Relaxed structures from a DFT study of an adlayer of atomic F on Si-terminated ZrSi2(021) (axes c < a < b)

They can include metastable forms and reference structures, such as a clean host or a free molecule. Learned potentials proposed many of the starting structures, and made any amorphous part.

A slab (F16Si36Zr18), relaxed in rev-vdW-DF2 with the first 30 atoms held:
70
Lattice="9.9472 0 0 -3.7619 9.2084 0 0 0 25" pbc="T T F"
Si 2.498 0.55 6
Si 4.559 3.619 6
Si 6.621 6.689 6
Si 7.399 1.712 6.352
Si -0.487 4.781 6.352
Si 1.575 7.851 6.352
Zr 9.669 0.187 7.045
Zr 1.783 3.256 7.045
Zr 3.845 6.326 7.045
Zr 4.782 1.242 7.301
Zr 6.844 4.311 7.301
Zr -1.041 7.381 7.301
Si -0.833 2.787 7.994
Si 1.229 5.856 7.994
Si 3.291 8.926 7.994
Si 2.007 0.879 8.345
Si 4.068 3.949 8.345
Si 6.13 7.018 8.345
Si 5.917 2.707 9.291
Si -1.969 5.777 9.291
Si 0.093 8.846 9.291
Si 8.756 0.8 9.642
Si 0.871 3.869 9.642
Si 2.932 6.939 9.642
Zr 3.141 2.345 10.335
Zr 5.202 5.414 10.335
Zr -2.683 8.484 10.335
Zr 6.14 0.33 10.591
Zr 8.202 3.4 10.591
Zr 0.316 6.469 10.591
Si 0.481 1.889 11.216
Si 2.576 4.975 11.27
Si 4.619 8.053 11.25
Si -0.327 9.151 11.608
Si 5.454 3.037 11.685
Si -2.463 6.066 11.679
Si -0.63 4.84 12.55
Si 7.204 1.819 12.669
Si 1.441 7.993 12.765
Si -3.63 9.097 12.822
Si 2.183 2.882 12.862
Si 4.412 6.114 12.959
Zr 4.523 1.371 13.622
Zr -1.249 7.586 13.581
Zr -0.391 2.467 13.802
Zr 6.773 4.378 13.756
Zr 1.538 5.545 13.895
Zr 3.874 8.689 13.933
Si 3.885 4.074 14.084
Si 1.859 0.924 14.427
Si 6.223 7.109 14.55
F 4.954 3.21 15.147
Si -1.144 5.374 15.17
F 0.275 4.254 15.328
F 2.985 4.622 15.424
F 7.941 1.233 15.545
F 0.632 1.427 15.529
F 3.02 1.575 15.501
F 5.241 0.487 15.613
F 5.938 5.738 15.577
F 5.413 8.125 15.631
F 2.994 8.041 15.918
F -0.259 8.163 15.935
F 1.359 6.501 16.013
Si 7.488 2.798 16.164
Si 1.349 8.153 16.302
F -1.247 5.667 16.758
F -1.185 2.948 17.131
F 6.327 2.424 17.198
F 1.397 8.358 17.855

A slab (F17Si36Zr18), relaxed in rev-vdW-DF2 with the first 30 atoms held:
71
Lattice="9.9472 0 0 -3.7619 9.2084 0 0 0 25" pbc="T T F"
Si 2.498 0.55 6
Si 4.559 3.619 6
Si 6.621 6.689 6
Si 7.399 1.712 6.352
Si -0.487 4.781 6.352
Si 1.575 7.851 6.352
Zr 9.669 0.187 7.045
Zr 1.783 3.256 7.045
Zr 3.845 6.326 7.045
Zr 4.782 1.242 7.301
Zr 6.844 4.311 7.301
Zr -1.041 7.381 7.301
Si -0.833 2.787 7.994
Si 1.229 5.856 7.994
Si 3.291 8.926 7.994
Si 2.007 0.879 8.345
Si 4.068 3.949 8.345
Si 6.13 7.018 8.345
Si 5.917 2.707 9.291
Si -1.969 5.777 9.291
Si 0.093 8.846 9.291
Si 8.756 0.8 9.642
Si 0.871 3.869 9.642
Si 2.932 6.939 9.642
Zr 3.141 2.345 10.335
Zr 5.202 5.414 10.335
Zr -2.683 8.484 10.335
Zr 6.14 0.33 10.591
Zr 8.202 3.4 10.591
Zr 0.316 6.469 10.591
Si 0.505 1.851 11.297
Si 2.589 4.976 11.289
Si 4.64 8.04 11.297
Si 5.44 3.026 11.632
Si -0.374 9.15 11.644
Si -2.475 6.137 11.694
Si -0.599 4.893 12.558
Si 7.169 1.828 12.683
Si 4.285 6.093 12.83
Si 1.39 7.982 12.768
Si -3.615 9.078 12.872
Si 2.262 2.937 12.977
Zr 4.527 1.403 13.588
Zr 6.655 4.438 13.684
Zr -1.301 7.609 13.684
Zr -0.458 2.519 13.778
Zr 1.661 5.523 13.898
Zr 3.794 8.657 13.89
Si 4.129 4.083 14.439
Si 1.893 0.954 14.672
Si -1.144 5.175 15.107
F 0.334 4.181 15.317
F 7.829 1.291 15.427
F 0.391 1.446 15.422
F 4.072 2.754 15.472
F 3.167 4.961 15.533
F 4.918 7.423 15.467
F 4.938 0.496 15.605
Si 6.148 6.285 15.604
F -2.686 7.55 15.654
F -0.324 7.966 15.77
Si 7.147 2.834 15.972
F 1.418 6.532 15.966
F 2.862 8.285 15.988
F 2.484 1.015 16.187
Si 1.231 8.169 16.284
F -1.115 5.625 16.66
F 8.419 3.099 16.937
F 6.084 2.333 17.055
F 5.948 5.915 17.147
F 1.112 8.333 17.835

A slab (F17Si36Zr18), relaxed in rev-vdW-DF2 with the first 30 atoms held:
71
Lattice="9.9472 0 0 -3.7619 9.2084 0 0 0 25" pbc="T T F"
Si 2.498 0.55 6
Si 4.559 3.619 6
Si 6.621 6.689 6
Si 7.399 1.712 6.352
Si -0.487 4.781 6.352
Si 1.575 7.851 6.352
Zr 9.669 0.187 7.045
Zr 1.783 3.256 7.045
Zr 3.845 6.326 7.045
Zr 4.782 1.242 7.301
Zr 6.844 4.311 7.301
Zr -1.041 7.381 7.301
Si -0.833 2.787 7.994
Si 1.229 5.856 7.994
Si 3.291 8.926 7.994
Si 2.007 0.879 8.345
Si 4.068 3.949 8.345
Si 6.13 7.018 8.345
Si 5.917 2.707 9.291
Si -1.969 5.777 9.291
Si 0.093 8.846 9.291
Si 8.756 0.8 9.642
Si 0.871 3.869 9.642
Si 2.932 6.939 9.642
Zr 3.141 2.345 10.335
Zr 5.202 5.414 10.335
Zr -2.683 8.484 10.335
Zr 6.14 0.33 10.591
Zr 8.202 3.4 10.591
Zr 0.316 6.469 10.591
Si 0.474 1.877 11.219
Si 4.619 8.053 11.249
Si 2.575 4.987 11.26
Si -0.356 9.152 11.621
Si 5.439 3.05 11.678
Si -2.448 6.088 11.671
Si -0.622 4.851 12.547
Si 7.176 1.844 12.672
Si 2.181 2.928 12.845
Si 1.382 7.99 12.759
Si 4.349 6.113 12.946
Si -3.641 9.058 12.857
Zr 4.535 1.375 13.634
Zr -1.274 7.584 13.639
Zr 6.755 4.43 13.722
Zr -0.42 2.472 13.788
Zr 1.555 5.555 13.899
Zr 3.792 8.706 13.899
Si 3.897 4.071 14.106
Si 1.859 1.014 14.338
Si 6.115 7.048 14.679
F 4.937 3.201 15.18
Si -1.113 5.292 15.159
F 0.299 4.191 15.314
F 2.992 4.646 15.435
F 0.608 1.372 15.476
F 2.98 1.592 15.486
F 7.868 1.211 15.558
F -2.541 7.645 15.623
F 5.134 8.06 15.588
F 5.202 0.534 15.665
F 5.847 5.686 15.664
F 2.901 8.043 15.881
F -0.271 8.195 15.88
F 1.299 6.499 16.041
Si 7.51 2.789 16.163
Si 1.301 8.166 16.31
F -1.197 5.582 16.747
F -1.148 2.883 17.114
F 6.337 2.522 17.211
F 1.333 8.359 17.866

A slab (F17Si36Zr18), relaxed in rev-vdW-DF2 with the first 30 atoms held:
71
Lattice="9.9472 0 0 -3.7619 9.2084 0 0 0 25" pbc="T T F"
Si 2.498 0.55 6
Si 4.559 3.619 6
Si 6.621 6.689 6
Si 7.399 1.712 6.352
Si -0.487 4.781 6.352
Si 1.575 7.851 6.352
Zr 9.669 0.187 7.045
Zr 1.783 3.256 7.045
Zr 3.845 6.326 7.045
Zr 4.782 1.242 7.301
Zr 6.844 4.311 7.301
Zr -1.041 7.381 7.301
Si -0.833 2.787 7.994
Si 1.229 5.856 7.994
Si 3.291 8.926 7.994
Si 2.007 0.879 8.345
Si 4.068 3.949 8.345
Si 6.13 7.018 8.345
Si 5.917 2.707 9.291
Si -1.969 5.777 9.291
Si 0.093 8.846 9.291
Si 8.756 0.8 9.642
Si 0.871 3.869 9.642
Si 2.932 6.939 9.642
Zr 3.141 2.345 10.335
Zr 5.202 5.414 10.335
Zr -2.683 8.484 10.335
Zr 6.14 0.33 10.591
Zr 8.202 3.4 10.591
Zr 0.316 6.469 10.591
Si 0.509 1.85 11.296
Si 2.588 4.971 11.288
Si 4.636 8.035 11.3
Si 5.448 3.015 11.645
Si -0.381 9.158 11.648
Si -2.479 6.132 11.698
Si -0.605 4.896 12.555
Si 7.202 1.824 12.685
Si 1.376 7.969 12.699
Si 4.299 6.082 12.839
Si -3.618 9.081 12.883
Si 2.282 2.929 12.981
Zr 4.554 1.375 13.632
Zr 6.636 4.434 13.703
Zr -1.271 7.579 13.68
Zr -0.411 2.544 13.784
Zr 1.681 5.534 13.834
Zr 3.743 8.633 13.868
Si 4.1 4.079 14.497
Si 1.888 0.91 14.62
Si -1.141 5.182 15.12
F 0.382 4.252 15.316
F 0.42 1.45 15.431
F 5.143 0.394 15.509
F 7.645 1.078 15.521
F 4.02 2.749 15.528
F 3.071 4.993 15.541
F 4.907 7.552 15.514
Si 6.115 6.354 15.605
F 2.472 7.589 15.598
F -2.651 7.564 15.658
F -0.139 7.831 15.819
Si 7.162 2.741 15.934
F 2.533 0.867 16.119
Si 1.25 8.168 16.605
F -1.184 5.548 16.691
F 8.539 2.938 16.77
F 6.115 2.492 17.106
F 5.907 5.987 17.145
F 1.28 6.802 17.448
F 1.379 9.171 17.814
